Relaxed point defects in Ta3C8Lu6 (P-31m)

Each is one defect in a periodic cell, named by the atoms that it adds and removes. Nearby atoms may have rearranged, and its site needn't be the most stable one. Unless it was free, the lattice is the bulk crystal's, which may come from another functional.

One interstitial H atom (C24HLu18Ta9, net moment 2 μB), relaxed in r2SCAN with the lattice free:
52
Lattice="8.5725 4.9493 0 -8.5725 4.9493 0 5.715 0 8.3134" pbc="T T T"
C -0.949 1.646 1.214
C -3.808 3.3 1.208
C 1.908 3.302 1.21
C -6.67 4.949 1.214
C -0.952 4.949 1.208
C 4.761 4.949 1.21
C -3.808 6.598 1.208
C 1.908 6.596 1.21
C -0.949 8.252 1.214
Lu 0.987 1.706 2.676
Lu -1.868 3.238 2.668
Lu 3.847 3.237 2.668
Lu -4.832 4.949 2.668
Lu 0.883 4.949 2.668
Lu 6.604 4.949 2.676
Lu -1.868 6.66 2.668
Lu 3.847 6.661 2.668
Lu 0.987 8.192 2.676
C 2.86 1.65 4.141
C 0.001 3.3 4.141
C 5.716 3.299 4.141
H 8.574 4.949 4.141
C 0.001 6.598 4.141
C 5.716 6.599 4.141
C 2.86 8.248 4.141
Lu 4.728 1.711 5.615
Lu 1.871 3.238 5.615
Lu 7.589 3.243 5.606
Lu -0.88 4.949 5.615
Lu 4.835 4.949 5.615
Lu 10.544 4.949 5.606
Lu 1.871 6.66 5.615
Lu 7.589 6.655 5.606
Lu 4.728 8.187 5.615
C 6.667 1.647 7.073
C 3.811 3.3 7.074
C 9.524 3.303 7.069
C 0.955 4.949 7.074
C 6.673 4.949 7.069
C 12.387 4.949 7.073
C 3.811 6.598 7.074
C 9.524 6.595 7.069
C 6.667 8.251 7.073
Ta 2.859 1.646 8.298
Ta -0.001 3.298 8.298
Ta 5.719 3.298 8.298
Ta -2.856 4.949 8.299
Ta 2.859 4.949 8.298
Ta 8.574 4.949 8.297
Ta -0.001 6.6 8.298
Ta 5.719 6.6 8.298
Ta 2.859 8.252 8.298
